Relaxed structures from a DFT study of N on O's site in amorphous In-Zn oxide (In:Zn = 1:1)

They can include metastable forms and reference structures, such as a clean host or a free molecule. Learned potentials proposed many of the starting structures, and made any amorphous part.

A periodic cell (In36NO89Zn36, charge +1), relaxed in r2SCAN:
162
Lattice="12.7836 0 0 0 12.7836 0 0 0 12.7836" pbc="T T T"
Zn 8.629 0.375 0.241
O 1.944 3.852 0.186
Zn 4.939 5 0.184
O 5.369 6.97 0.231
In 4.611 12.001 0.245
O 8.082 5.137 0.323
Zn 5.572 2.248 0.541
Zn 0.957 2.268 0.467
In 10.272 5.466 0.455
Zn 5.363 8.944 0.514
O 10.681 0.867 0.559
In 7.543 7.21 0.613
O 9.657 7.614 0.604
Zn 1.528 10.216 0.646
O 12.079 6.269 1.043
O 2.421 6.646 1.059
O 10.757 10.356 1.082
In 11.614 8.322 1.213
Zn 10.713 2.678 1.337
O 2.967 11.285 1.436
In 12.031 12.285 1.445
In 8.673 10.38 1.524
O 3.987 1.938 1.604
O 7.226 2.423 1.644
In 1.001 5.079 1.565
O 7.049 9.107 1.644
O 0.93 0.787 1.835
O 12.509 3.245 1.788
O 4.191 8.626 2.015
O 8.376 12.486 2.013
O 5.141 4.701 2.118
O 0.613 9.237 2.09
O 9.85 4.209 2.224
In 7.545 4.399 2.312
In 2.9 0.385 2.393
Zn 4.974 6.688 2.487
O 5.118 12.205 2.494
O 7.061 6.581 2.712
In 2.247 7.957 2.744
In 6.609 0.871 2.939
In 4.339 10.375 3.103
O 1.97 3.773 3.222
In 3.981 3.313 3.286
O 0.873 6.404 3.377
O 11.595 11.716 3.377
In 0.34 2.231 3.562
Zn 7.016 8.346 3.639
O 11.104 8.38 3.551
Zn 12.313 9.946 3.681
O 8.713 10.248 3.724
In 9.6 12.367 3.749
O 10.933 1.685 3.902
O 5.464 2.186 4.201
O 3.695 7.061 4.168
O 2.662 9.809 4.227
In 10.259 3.729 4.318
O 8.166 3.988 4.272
O 2.905 0.84 4.439
In 11.871 6.678 4.445
O 5.626 9.535 4.547
O 7.536 12.741 4.558
N 1.398 0.632 4.757
Zn 9.68 8.92 4.811
Zn 7.082 10.815 4.845
O 12.475 4.032 4.87
In 1.563 5.132 4.934
Zn 1.549 11.287 5.042
Zn 8.04 5.863 5.109
O 10.16 5.801 5.153
Zn 6.646 3.263 5.267
O 8.037 7.872 5.354
O 6.183 5.175 5.497
Zn 4.423 5.888 5.51
Zn 3.85 8.645 5.512
O 3.322 4.264 5.55
O 0.053 10.089 5.61
Zn 11.015 1.124 5.835
O 9.87 12.328 5.807
Zn 4.131 0.251 6.008
O 0.401 6.694 6.09
O 10.416 2.89 6.402
Zn 11.269 11.057 6.397
O 2.603 11.842 6.579
In 7.924 0.131 6.668
Zn 0.678 8.55 6.707
O 10.194 9.428 6.733
O 7.305 2.245 6.786
O 7.443 10.777 6.77
Zn 12.13 3.737 6.854
O 5.757 0.018 7.006
In 1.36 0.821 6.977
O 12.136 0.038 7.087
Zn 10.01 6.003 7.129
O 4.891 7.072 7.092
O 8.324 4.992 7.196
O 2.634 8.819 7.169
In 8.079 8.867 7.308
O 3.519 1.579 7.4
O 0.925 2.87 7.522
In 2.963 3.636 7.62
In 6.326 5.542 7.593
Zn 5.626 1.909 7.725
In 8.907 3.035 7.866
O 2.322 5.618 7.87
Zn 2.615 10.62 8.005
O 5.084 3.913 8.093
O 11.427 5.106 8.13
O 9.221 0.906 8.237
Zn 6.052 11.157 8.236
O 9.214 7.346 8.331
In 3.371 7.316 8.515
O 12.559 8.177 8.576
Zn 10.685 8.684 8.56
Zn 11.213 0.635 8.651
In 0.46 6.065 8.688
O 6.773 9.229 8.954
O 4.232 11.345 8.982
O 1.479 0.571 9.134
In 3.578 0.724 9.469
O 11.455 2.283 9.629
Zn 0.728 2.475 9.647
O 6.589 5.862 9.647
O 5.441 1.676 9.717
Zn 8.556 5.978 9.678
O 1.589 10.525 9.746
O 2.922 2.989 9.815
O 8.874 3.938 9.768
O 7.29 11.922 9.755
Zn 9.005 0.082 9.985
O 1.804 7.085 10.146
Zn 6.188 7.687 10.142
O 9.822 9.556 10.15
In 4.945 3.808 10.177
In 11.043 4.282 10.212
O 0.38 4.506 10.187
O 4.294 8.162 10.238
O 10.904 12.438 10.448
In 0.68 8.794 10.507
In 7.698 10.093 10.725
In 3.688 10.22 10.672
Zn 6.564 0.612 10.826
In 1.104 12.36 10.945
O 10.113 6.059 10.981
Zn 2.075 4.29 11.155
O 3.844 5.241 11.327
Zn 9.901 7.936 11.343
O 8.39 1.383 11.398
O 7.653 8.1 11.45
O 3.232 12.37 11.383
Zn 11.251 1.452 11.492
O 0.461 1.483 11.565
In 8.206 3.454 11.742
In 10.832 10.709 11.697
O 11.856 8.758 11.808
O 6.041 3.571 11.947
In 3.195 7.168 11.954
O 2.351 9.162 12.028
O 5.377 10.321 11.993
O 10.379 3.513 12.203
O 8.716 11.163 12.27
O 0.135 11.354 12.501
O 6.111 0.489 12.67

A periodic cell (In36NO89Zn36, charge +1), relaxed in HSE06:
162
Lattice="12.7836 0 0 0 12.7836 0 0 0 12.7836" pbc="T T T"
Zn 5.006 5.024 0.134
Zn 8.647 0.371 0.239
O 1.939 3.859 0.198
O 5.379 6.986 0.222
O 8.073 5.13 0.314
In 4.58 12.016 0.252
In 10.268 5.462 0.448
Zn 5.599 2.239 0.532
Zn 0.972 2.265 0.483
Zn 5.386 8.955 0.523
O 10.689 0.873 0.562
In 7.556 7.211 0.605
O 9.667 7.585 0.595
Zn 1.53 10.214 0.653
O 12.074 6.265 1.025
O 2.425 6.645 1.046
O 10.751 10.331 1.075
In 11.618 8.312 1.202
Zn 10.736 2.693 1.337
O 2.955 11.308 1.445
In 12.031 12.302 1.446
In 0.995 5.084 1.55
In 8.679 10.386 1.513
O 3.972 1.9 1.559
O 7.081 9.1 1.633
O 7.214 2.419 1.673
O 12.527 3.251 1.805
O 0.927 0.785 1.859
O 4.181 8.639 2.009
O 8.381 12.476 2.014
O 5.156 4.697 2.073
O 0.619 9.212 2.089
O 9.852 4.218 2.22
In 7.563 4.398 2.304
In 2.891 0.383 2.412
Zn 4.976 6.684 2.458
O 5.103 12.203 2.508
O 7.054 6.579 2.688
In 2.255 7.936 2.726
In 6.594 0.862 2.941
In 4.332 10.373 3.1
In 3.997 3.309 3.179
O 2.004 3.759 3.226
O 0.874 6.383 3.348
O 11.567 11.71 3.351
O 11.107 8.368 3.546
In 0.35 2.234 3.577
Zn 7.024 8.338 3.631
Zn 12.307 9.941 3.666
O 8.712 10.246 3.717
In 9.579 12.334 3.747
O 10.954 1.719 3.899
O 5.452 2.218 4.152
O 3.698 7.058 4.154
O 2.671 9.826 4.23
In 10.264 3.739 4.311
O 8.171 4.007 4.265
O 2.881 0.794 4.449
In 11.886 6.681 4.425
O 5.631 9.536 4.521
O 7.521 12.743 4.551
N 1.405 0.644 4.776
Zn 9.684 8.917 4.803
Zn 7.079 10.81 4.847
O 12.495 4.019 4.872
In 1.558 5.123 4.908
O 10.191 5.793 5.142
Zn 8.04 5.854 5.145
Zn 1.546 11.289 5.07
Zn 6.635 3.271 5.243
O 8.047 7.873 5.355
O 6.175 5.173 5.527
Zn 4.413 5.889 5.52
Zn 3.826 8.643 5.493
O 3.276 4.307 5.618
O 0.046 10.089 5.597
Zn 11 1.142 5.816
O 9.856 12.351 5.788
Zn 4.104 0.236 6.047
O 0.418 6.704 6.036
O 10.413 2.91 6.401
Zn 11.27 11.082 6.386
O 2.574 11.85 6.618
In 7.908 0.139 6.655
Zn 0.682 8.534 6.7
O 10.198 9.455 6.729
O 7.282 2.252 6.78
O 7.454 10.786 6.765
Zn 12.138 3.748 6.855
O 5.755 0.016 7.018
In 1.341 0.829 6.986
O 12.12 0.061 7.082
Zn 10.035 5.994 7.119
O 4.873 7.046 7.117
O 8.322 5.009 7.203
O 2.634 8.811 7.176
In 8.104 8.88 7.294
O 3.51 1.587 7.417
O 0.919 2.86 7.541
In 2.94 3.646 7.64
In 6.305 5.525 7.613
Zn 5.612 1.908 7.741
In 8.89 3.044 7.836
O 2.296 5.617 7.951
Zn 2.61 10.604 8.023
O 5.066 3.909 8.141
O 11.45 5.113 8.141
O 9.201 0.921 8.221
O 9.248 7.365 8.295
Zn 6.067 11.156 8.253
In 3.361 7.311 8.524
Zn 10.708 8.691 8.545
O 12.579 8.164 8.591
Zn 11.196 0.645 8.652
In 0.454 6.063 8.762
O 6.819 9.243 8.943
O 4.229 11.322 8.994
O 1.473 0.549 9.142
In 3.562 0.677 9.447
O 6.637 5.918 9.618
Zn 8.584 5.983 9.629
O 5.398 1.637 9.732
O 11.466 2.277 9.65
Zn 0.735 2.467 9.664
O 8.887 3.923 9.744
O 2.881 2.982 9.826
O 1.584 10.521 9.771
O 7.301 11.916 9.772
Zn 8.994 0.12 9.983
Zn 6.197 7.717 10.133
In 4.878 3.738 10.2
In 11.035 4.267 10.213
O 0.354 4.511 10.23
O 1.799 7.09 10.191
O 4.288 8.166 10.229
O 9.855 9.549 10.16
O 10.886 12.431 10.449
In 0.69 8.796 10.524
In 7.766 10.093 10.697
In 3.685 10.214 10.689
Zn 6.55 0.593 10.842
O 10.113 6.05 10.961
In 1.117 12.356 10.962
Zn 2.066 4.309 11.171
O 3.852 5.243 11.314
Zn 9.921 7.923 11.348
O 8.367 1.398 11.407
O 3.224 12.366 11.378
Zn 11.272 1.425 11.492
O 7.648 8.139 11.466
O 0.473 1.465 11.584
In 8.211 3.469 11.709
In 10.842 10.71 11.705
O 11.871 8.769 11.813
O 6.049 3.559 11.917
In 3.2 7.169 11.952
O 2.354 9.159 12.035
O 5.325 10.34 12.024
O 10.363 3.528 12.204
O 8.737 11.164 12.265
O 0.128 11.367 12.514
O 6.095 0.471 12.681

A periodic cell (In36O90Zn36), relaxed in r2SCAN:
162
Lattice="12.7836 0 0 0 12.7836 0 0 0 12.7836" pbc="T T T"
O 5.374 7.208 0.103
O 2.025 3.83 0.178
Zn 8.673 0.422 0.272
O 8.13 5.144 0.281
In 10.301 5.497 0.396
Zn 0.985 2.235 0.52
Zn 3.761 4.637 0.529
In 7.532 7.2 0.507
In 4.478 12.194 0.48
O 10.699 0.927 0.569
O 9.679 7.603 0.598
Zn 5.555 2.404 0.662
Zn 5.393 9.137 0.68
Zn 1.576 10.309 0.739
O 12.146 6.333 0.84
O 2.659 6.473 1.088
O 10.733 10.391 1.13
Zn 10.709 2.725 1.333
In 11.609 8.36 1.251
In 0.946 5.144 1.548
In 8.611 10.426 1.533
In 11.98 12.332 1.533
O 12.515 3.366 1.672
O 7.139 9 1.666
O 2.897 11.398 1.693
O 7.143 2.43 1.822
O 0.826 0.878 1.961
O 4.015 1.6 1.952
Zn 4.962 6.587 2.015
O 8.45 12.528 2.023
O 4.9 4.561 2.061
O 0.64 9.233 2.109
O 9.882 4.275 2.216
O 4.248 8.551 2.169
In 7.611 4.406 2.275
O 5.647 11.719 2.262
O 6.942 6.469 2.596
In 2.291 7.919 2.789
In 2.583 0.367 2.985
In 6.433 0.756 2.952
O 1.985 3.933 3.162
O 0.779 6.472 3.281
In 4.326 10.425 3.252
In 3.934 3.245 3.472
O 11.582 11.726 3.467
In 0.308 2.521 3.552
Zn 6.917 8.214 3.603
O 11.128 8.381 3.561
Zn 12.365 9.953 3.706
O 8.708 10.257 3.734
In 9.529 12.291 3.789
O 11.019 1.847 3.872
In 10.248 3.803 4.335
O 8.168 4.017 4.274
O 2.7 9.434 4.299
O 5.407 2.088 4.354
O 3.308 6.821 4.429
O 3.642 12.087 4.42
In 11.879 6.671 4.492
O 5.633 9.384 4.607
O 7.469 12.699 4.579
O 1.518 1.264 4.706
O 12.487 4.264 4.846
Zn 9.672 8.908 4.774
Zn 7.031 10.749 4.823
In 1.704 5.348 4.903
Zn 6.684 3.198 5.241
Zn 8.053 5.847 5.188
O 10.139 5.845 5.183
O 8.038 7.849 5.318
Zn 1.943 10.856 5.28
Zn 4.51 5.788 5.431
O 3.336 4.167 5.535
O 6.218 5.113 5.555
Zn 3.936 8.446 5.601
O 0.11 10.106 5.619
Zn 11.056 1.18 5.747
O 9.88 12.404 5.812
Zn 4.214 0.048 6.099
O 0.423 6.752 6.113
Zn 11.324 11.121 6.331
O 10.451 2.941 6.389
In 7.916 0.117 6.682
O 10.229 9.48 6.693
O 7.445 10.775 6.745
O 7.309 2.245 6.811
Zn 12.169 3.823 6.802
Zn 0.681 8.579 6.758
O 2.416 11.893 6.766
In 1.378 0.915 6.865
O 12.166 0.131 7.017
O 4.875 7.096 7.046
O 5.803 0.002 7.171
O 8.33 5.027 7.211
Zn 10.015 6.047 7.158
O 2.612 8.89 7.261
In 8.095 8.892 7.265
O 3.543 1.551 7.354
O 0.933 2.914 7.491
In 2.992 3.633 7.61
In 6.313 5.549 7.635
Zn 5.628 1.916 7.774
In 8.929 3.049 7.845
O 2.353 5.636 7.857
O 11.451 5.152 8.107
O 9.243 0.921 8.239
O 5.083 3.938 8.183
Zn 2.522 10.651 8.183
O 9.233 7.417 8.317
Zn 6.057 11.157 8.329
In 3.381 7.358 8.525
Zn 10.712 8.762 8.534
Zn 11.239 0.659 8.618
O 12.574 8.21 8.626
In 0.484 6.114 8.662
O 6.814 9.296 8.948
O 1.438 0.605 9.139
O 4.195 11.364 9.058
In 3.537 0.721 9.476
O 11.462 2.318 9.598
Zn 0.724 2.483 9.6
O 6.615 5.98 9.639
O 5.391 1.659 9.744
O 8.878 3.979 9.733
Zn 8.563 6.06 9.689
O 2.885 3.009 9.797
O 7.298 11.971 9.814
O 1.535 10.561 9.892
Zn 9.01 0.155 10.005
O 9.898 9.628 10.146
In 11.03 4.314 10.168
O 0.35 4.56 10.163
O 1.849 7.098 10.159
Zn 6.2 7.789 10.162
O 4.312 8.267 10.212
In 4.915 3.785 10.28
O 10.938 12.496 10.462
In 0.712 8.777 10.599
In 7.813 10.137 10.689
In 3.679 10.327 10.823
Zn 6.504 0.62 10.919
O 10.141 6.109 10.932
In 1.059 12.433 10.991
Zn 2.004 4.347 11.073
Zn 9.974 7.987 11.348
O 8.388 1.39 11.432
O 3.762 5.216 11.392
O 7.75 8.142 11.389
Zn 11.25 1.527 11.491
O 3.158 12.439 11.467
O 0.454 1.578 11.591
In 8.183 3.475 11.683
In 10.872 10.777 11.745
O 6.095 3.502 11.924
In 3.385 7.24 11.938
O 11.861 8.819 11.852
O 2.36 9.15 12.137
O 10.379 3.532 12.164
O 5.271 10.488 12.162
O 8.742 11.198 12.283
O 0.137 11.431 12.594
O 5.958 0.656 12.714

A periodic cell (In36NO89Zn36, net moment 1 μB), relaxed in r2SCAN:
162
Lattice="12.7836 0 0 0 12.7836 0 0 0 12.7836" pbc="T T T"
O 8.18 5.284 0.198
O 5.345 6.953 0.212
O 2.168 3.743 0.291
Zn 8.665 0.757 0.447
In 10.338 5.595 0.359
Zn 0.988 2.248 0.512
In 7.523 7.276 0.485
O 10.723 1.007 0.572
Zn 6.001 2.465 0.555
O 9.685 7.702 0.565
In 4.168 12.51 0.558
Zn 1.537 10.307 0.737
Zn 5.567 9.71 0.814
O 12.173 6.366 0.916
O 7.923 2.609 1.032
O 2.494 6.65 1.007
O 10.801 10.423 1.15
In 11.63 8.392 1.234
Zn 10.681 2.836 1.299
In 1.055 5.136 1.462
In 8.715 10.464 1.517
In 11.932 12.341 1.524
O 5.435 4.057 1.627
O 7.206 9.054 1.636
O 12.521 3.408 1.653
O 2.739 11.415 1.837
O 4.183 8.82 1.886
O 0.764 0.88 1.954
O 5.539 11.575 1.983
O 8.509 12.496 1.998
O 3.871 1.266 2.074
In 7.731 4.437 2.152
O 9.972 4.432 2.237
Zn 5.016 6.94 2.185
O 0.65 9.245 2.161
O 6.987 6.508 2.578
In 2.304 7.917 2.698
In 3.937 3.253 2.841
In 2.374 0.229 3.199
O 2.021 3.855 3.152
In 4.239 10.424 3.248
In 5.784 0.459 3.313
O 0.887 6.411 3.323
In 0.188 2.467 3.473
Zn 7.147 8.244 3.548
O 11.105 8.381 3.532
O 11.595 11.769 3.502
Zn 12.314 9.983 3.71
O 8.766 10.261 3.739
O 3.913 6.756 3.81
In 9.51 12.41 3.764
O 10.877 1.793 3.868
O 5.414 2.367 4.038
O 8.145 4.001 4.159
In 10.213 3.793 4.337
In 11.864 6.661 4.386
O 2.863 9.238 4.395
O 5.74 9.391 4.417
O 4.106 12.271 4.354
O 7.349 12.673 4.553
N 1.303 1.178 4.799
O 12.426 4.149 4.817
Zn 9.717 8.932 4.824
Zn 7.126 10.704 4.819
In 1.549 5.165 4.898
Zn 8.07 5.845 5.121
Zn 6.676 3.231 5.172
O 10.151 5.829 5.183
Zn 4.419 5.606 5.259
O 8.067 7.852 5.325
Zn 4.393 8.232 5.292
O 6.208 5.151 5.465
O 3.179 4.226 5.639
O 12.76 9.929 5.66
Zn 1.896 10.228 5.667
Zn 11.018 1.169 5.782
O 9.813 12.406 5.794
O 0.367 6.647 6.041
Zn 4.134 12.651 6.261
O 10.418 2.928 6.406
Zn 11.261 11.098 6.364
In 7.879 0.091 6.683
O 7.268 2.22 6.715
O 7.431 10.749 6.734
O 2.394 11.768 6.655
Zn 12.136 3.793 6.836
O 10.197 9.463 6.75
O 4.734 7.104 6.875
Zn 0.415 8.384 6.898
In 1.326 0.824 6.968
O 12.097 0.061 7.055
O 8.302 4.982 7.129
Zn 10.009 5.988 7.173
O 5.787 12.751 7.204
In 8.092 8.884 7.305
O 3.484 1.498 7.359
O 2.285 8.952 7.412
O 0.885 2.88 7.548
In 6.274 5.57 7.507
In 2.91 3.623 7.647
Zn 5.582 1.896 7.696
In 8.858 3.027 7.844
O 5.053 3.914 8.011
O 2.309 5.636 7.994
O 9.179 0.909 8.248
O 11.475 5.127 8.152
O 9.178 7.352 8.308
Zn 2.397 10.729 8.287
Zn 6.04 11.135 8.353
In 3.294 7.419 8.454
Zn 11.169 0.655 8.634
Zn 10.63 8.707 8.614
O 12.452 8.077 8.73
In 0.484 6.037 8.898
O 6.741 9.283 8.914
O 1.452 0.576 9.146
O 4.127 11.393 9.068
In 3.538 0.758 9.529
O 6.546 5.964 9.504
O 11.444 2.294 9.617
O 5.418 1.668 9.687
Zn 0.707 2.485 9.663
O 8.881 3.986 9.726
Zn 8.511 6.039 9.723
O 2.912 2.969 9.81
O 7.271 11.941 9.792
O 1.342 10.617 9.888
Zn 9.001 0.065 10.026
In 4.949 3.794 10.091
Zn 6.136 7.762 10.069
O 9.805 9.616 10.137
In 11.028 4.299 10.173
O 4.257 8.247 10.167
O 0.398 4.469 10.328
O 1.801 7.131 10.258
O 10.957 12.473 10.458
In 0.678 8.812 10.615
In 7.601 10.119 10.803
In 3.776 10.326 10.846
Zn 6.516 0.592 10.896
O 10.168 6.134 10.903
In 0.978 12.403 10.988
Zn 2.148 4.244 11.24
O 3.853 5.276 11.221
O 7.681 8.037 11.309
Zn 9.912 8.008 11.319
O 8.374 1.328 11.385
Zn 11.253 1.505 11.495
O 3.106 12.384 11.503
O 0.469 1.561 11.583
In 8.302 3.439 11.743
O 6.192 3.689 11.71
In 10.814 10.757 11.722
In 3.314 7.252 11.946
O 11.835 8.836 11.854
O 5.589 10.41 11.86
O 2.401 9.258 12.103
O 10.454 3.594 12.159
O 8.746 11.1 12.265
O 5.709 0.795 12.596
O 0.117 11.429 12.617
Zn 5.143 5.05 12.725

A periodic cell (In36NO89Zn36, net moment 1 μB), relaxed in HSE06:
162
Lattice="12.7836 0 0 0 12.7836 0 0 0 12.7836" pbc="T T T"
O 8.177 5.291 0.195
O 5.345 6.964 0.202
O 2.158 3.748 0.304
In 10.334 5.602 0.348
Zn 8.688 0.793 0.478
Zn 0.98 2.248 0.527
Zn 6.028 2.482 0.537
In 7.526 7.281 0.474
O 10.736 1.024 0.576
O 9.693 7.696 0.559
In 4.13 12.536 0.58
Zn 1.534 10.306 0.729
Zn 5.579 9.732 0.829
O 12.168 6.362 0.904
O 7.932 2.632 1.032
O 2.484 6.665 0.993
O 10.815 10.404 1.141
In 11.642 8.383 1.216
Zn 10.706 2.861 1.298
In 1.054 5.148 1.454
In 8.743 10.44 1.486
In 11.912 12.346 1.527
O 5.433 4.065 1.605
O 7.225 9.06 1.614
O 12.539 3.424 1.67
O 4.178 8.832 1.884
O 2.718 11.424 1.851
O 0.74 0.877 1.975
O 5.5 11.597 1.99
O 8.559 12.457 1.984
O 3.823 1.262 2.089
In 7.754 4.457 2.145
O 0.656 9.225 2.149
O 9.977 4.454 2.232
Zn 5.026 6.956 2.178
O 6.994 6.523 2.561
In 2.31 7.91 2.692
In 3.938 3.249 2.785
In 2.347 0.225 3.207
O 2.046 3.855 3.161
In 4.218 10.424 3.245
In 5.737 0.447 3.349
O 0.892 6.403 3.305
In 0.201 2.484 3.484
Zn 7.178 8.264 3.535
O 11.112 8.368 3.535
O 11.56 11.751 3.487
Zn 12.316 9.972 3.699
O 8.741 10.217 3.732
O 3.916 6.755 3.805
In 9.475 12.321 3.772
O 10.916 1.85 3.864
O 5.415 2.374 3.993
O 8.155 4.021 4.148
In 10.222 3.812 4.331
In 11.88 6.662 4.377
O 2.858 9.241 4.389
O 5.73 9.389 4.394
O 4.076 12.261 4.364
O 7.323 12.651 4.542
N 1.303 1.178 4.807
O 12.444 4.157 4.827
Zn 9.724 8.911 4.832
Zn 7.106 10.686 4.838
In 1.55 5.166 4.877
Zn 6.681 3.227 5.142
Zn 8.071 5.841 5.146
O 10.174 5.831 5.176
Zn 4.419 5.608 5.267
O 8.067 7.852 5.338
Zn 4.396 8.226 5.271
O 6.204 5.136 5.484
Zn 11.003 1.184 5.749
O 3.153 4.268 5.682
O 12.767 9.931 5.652
Zn 1.903 10.217 5.689
O 9.797 12.426 5.777
O 0.39 6.662 6.001
Zn 4.11 12.646 6.279
O 10.414 2.941 6.407
Zn 11.274 11.114 6.36
In 7.866 0.095 6.669
O 7.253 2.219 6.708
O 10.204 9.483 6.749
O 7.45 10.754 6.74
O 2.373 11.77 6.678
Zn 12.142 3.794 6.842
O 4.72 7.097 6.87
Zn 0.424 8.371 6.899
O 12.082 0.085 7.046
In 1.314 0.826 6.977
O 8.303 4.984 7.138
Zn 10.029 5.974 7.169
O 5.783 12.741 7.2
In 8.115 8.894 7.308
O 3.476 1.502 7.369
O 2.284 8.955 7.432
In 6.261 5.546 7.514
O 0.889 2.869 7.559
Zn 5.573 1.888 7.707
In 2.896 3.631 7.663
In 8.848 3.025 7.824
O 5.038 3.91 8.046
O 2.3 5.639 8.051
O 9.156 0.914 8.242
O 11.497 5.128 8.165
O 9.204 7.36 8.282
Zn 2.365 10.732 8.318
In 3.293 7.417 8.446
Zn 6.053 11.142 8.368
Zn 11.146 0.661 8.633
Zn 10.65 8.706 8.606
O 12.469 8.058 8.732
In 0.486 6.037 8.948
O 6.77 9.292 8.91
O 4.109 11.377 9.085
O 1.458 0.563 9.156
In 3.526 0.739 9.516
O 6.577 5.997 9.468
O 11.452 2.289 9.633
O 5.388 1.642 9.696
Zn 0.71 2.476 9.675
O 8.896 3.965 9.711
Zn 8.531 6.028 9.683
O 2.896 2.959 9.819
O 7.262 11.938 9.818
O 1.246 10.632 9.873
Zn 8.979 0.086 10.035
In 4.913 3.75 10.11
Zn 6.149 7.773 10.058
O 9.829 9.603 10.135
In 11.028 4.287 10.174
O 4.256 8.236 10.151
O 1.794 7.137 10.293
O 0.387 4.467 10.351
O 10.927 12.471 10.457
In 0.686 8.818 10.614
In 7.625 10.112 10.799
Zn 6.498 0.585 10.926
O 10.17 6.123 10.892
In 3.824 10.315 10.86
In 0.998 12.394 11.004
O 3.859 5.268 11.22
Zn 2.147 4.247 11.254
O 7.688 8.046 11.313
Zn 9.912 7.998 11.316
O 8.349 1.334 11.405
Zn 11.273 1.474 11.493
O 3.111 12.354 11.514
O 0.484 1.541 11.594
In 8.313 3.445 11.733
O 6.209 3.695 11.679
In 10.828 10.749 11.708
In 3.314 7.251 11.938
O 11.854 8.843 11.853
O 5.624 10.38 11.853
O 2.42 9.277 12.078
O 10.444 3.613 12.161
O 8.775 11.068 12.25
O 5.657 0.817 12.608
O 0.108 11.445 12.626
Zn 5.18 5.066 12.699

A periodic cell (In36NO89Zn36, charge -1), relaxed in r2SCAN:
162
Lattice="12.7836 0 0 0 12.7836 0 0 0 12.7836" pbc="T T T"
O 8.211 5.264 0.209
O 5.374 6.949 0.204
O 2.209 3.728 0.285
Zn 8.713 0.727 0.421
Zn 0.976 2.254 0.443
In 10.374 5.54 0.373
Zn 6.03 2.437 0.506
In 7.555 7.266 0.502
O 10.742 1.002 0.56
O 9.712 7.672 0.589
In 4.095 12.56 0.559
Zn 1.548 10.325 0.739
Zn 5.614 9.769 0.825
O 12.195 6.36 0.915
O 7.934 2.577 1.015
O 2.526 6.664 1.01
O 10.844 10.424 1.221
In 11.648 8.376 1.26
Zn 10.717 2.776 1.383
In 1.093 5.155 1.441
In 11.963 12.368 1.512
O 12.558 3.442 1.618
O 5.468 4.033 1.582
In 8.75 10.457 1.59
O 7.223 9.045 1.665
O 0.792 0.905 1.884
O 4.203 8.842 1.872
O 2.722 11.421 1.875
O 5.514 11.603 1.951
O 8.505 12.504 1.995
O 3.823 1.254 2.097
In 7.778 4.401 2.155
Zn 5.032 6.969 2.163
O 0.657 9.249 2.176
O 10 4.396 2.264
O 7.003 6.487 2.583
In 3.929 3.258 2.748
In 2.314 7.934 2.699
O 2.063 3.952 3.14
In 4.233 10.442 3.241
In 2.299 0.212 3.27
In 5.735 0.48 3.301
O 0.885 6.433 3.324
In 0.327 2.565 3.435
O 11.613 11.788 3.528
Zn 7.143 8.225 3.564
O 11.102 8.361 3.551
O 10.876 1.736 3.689
Zn 12.322 9.959 3.737
O 3.933 6.788 3.793
O 8.787 10.303 3.771
In 9.433 12.562 3.791
O 5.383 2.399 3.997
O 8.162 3.937 4.167
In 10.217 3.622 4.437
In 11.822 6.586 4.353
O 2.864 9.252 4.401
O 5.745 9.404 4.412
O 4.109 12.278 4.362
O 7.309 12.698 4.544
N 1.098 1.08 4.764
O 12.428 4.162 4.804
Zn 9.727 8.961 4.837
Zn 7.134 10.713 4.824
Zn 11.987 0.406 4.932
In 1.55 5.225 4.931
Zn 6.628 3.249 5.145
Zn 8.098 5.819 5.099
Zn 4.429 5.6 5.201
O 10.142 5.743 5.192
O 8.091 7.848 5.321
Zn 4.393 8.251 5.288
O 6.216 5.178 5.435
O 3.172 4.269 5.655
O 12.746 9.94 5.673
Zn 1.881 10.238 5.679
O 9.857 12.444 5.778
O 0.325 6.664 6.025
Zn 4.186 12.627 6.276
O 10.437 2.876 6.524
Zn 11.189 11.098 6.485
In 7.917 0.107 6.658
O 7.223 2.243 6.676
O 7.47 10.747 6.728
O 2.453 11.762 6.651
Zn 12.14 3.793 6.825
O 10.204 9.442 6.787
In 1.4 0.855 6.905
O 4.73 7.134 6.871
Zn 0.394 8.389 6.9
O 12.184 12.78 6.942
O 8.271 5.038 7.114
Zn 10.017 5.986 7.178
O 5.833 12.733 7.214
In 8.1 8.876 7.31
O 3.53 1.514 7.352
O 2.271 8.962 7.417
O 0.906 2.899 7.542
In 6.25 5.62 7.489
Zn 5.578 1.883 7.692
In 2.927 3.637 7.655
Zn 11.009 1.214 7.838
In 8.76 3.097 7.821
O 5.067 3.942 8
O 2.302 5.656 7.993
O 9.094 0.972 8.237
O 11.492 5.146 8.151
O 9.186 7.345 8.323
Zn 2.418 10.753 8.293
Zn 6.096 11.153 8.387
In 3.287 7.436 8.453
O 12.463 8.075 8.749
Zn 10.635 8.685 8.658
In 0.488 6.034 8.929
O 6.761 9.284 8.922
O 1.492 0.577 9.107
O 4.157 11.402 9.089
O 11.397 2.272 9.48
O 6.537 5.987 9.493
In 3.546 0.766 9.574
Zn 0.659 2.448 9.603
O 5.45 1.656 9.678
O 8.857 4.011 9.721
O 2.958 2.975 9.807
Zn 8.502 6.065 9.762
O 7.399 11.93 9.789
O 1.348 10.606 9.879
Zn 9.196 0.062 9.959
In 4.986 3.797 10.076
In 11.025 4.267 10.14
Zn 6.134 7.779 10.088
O 4.253 8.257 10.161
O 9.82 9.589 10.179
O 0.407 4.434 10.32
O 1.802 7.123 10.284
In 0.691 8.816 10.634
O 11.038 12.415 10.589
In 7.647 10.104 10.816
Zn 6.595 0.573 10.864
O 10.196 6.11 10.915
In 3.776 10.349 10.867
In 0.843 12.401 10.897
Zn 2.171 4.213 11.222
O 3.876 5.274 11.22
O 7.706 7.997 11.309
O 8.44 1.296 11.355
Zn 11.221 1.482 11.417
Zn 9.948 7.978 11.351
O 0.437 1.589 11.513
O 3.045 12.382 11.506
In 8.342 3.412 11.741
O 6.237 3.689 11.684
O 5.623 10.362 11.829
In 10.817 10.734 11.791
In 3.338 7.252 11.941
O 11.856 8.823 11.889
O 10.484 3.554 12.137
O 2.413 9.254 12.113
O 8.747 11.029 12.338
O 5.65 0.796 12.519
O 0.154 11.427 12.629
Zn 5.191 5.05 12.7
